Relaxed structures from a DFT study of gaseous ZnHI; name: hydridoiodozinc

They can include metastable forms and fragments. An ion may have rearranged or come apart. Learned potentials proposed many of the starting structures.

The neutral form of ZnHI (1 H, 1 I and 1 Zn atoms, singlet), relaxed in ωB97X-D3(BJ):
3
pbc="F F F"
Zn 0.275 -0.025 0.101
H 1.705 -0.155 0.625
I -1.98 0.18 -0.727

The cation of ZnHI (1 H, 1 I and 1 Zn atoms, charge +1, doublet), relaxed in ωB97X-D3(BJ):
3
pbc="F F F"
Zn 0.351 0.001 0.077
H 1.831 0.017 0.389
I -2.182 -0.018 -0.466

The anion of ZnHI (1 H, 1 I and 1 Zn atoms, charge -1, doublet), relaxed in ωB97X-D3(BJ):
3
pbc="F F F"
Zn 0.578 0.46 -0.327
H 1.451 -0.382 0.769
I -2.029 -0.078 -0.442
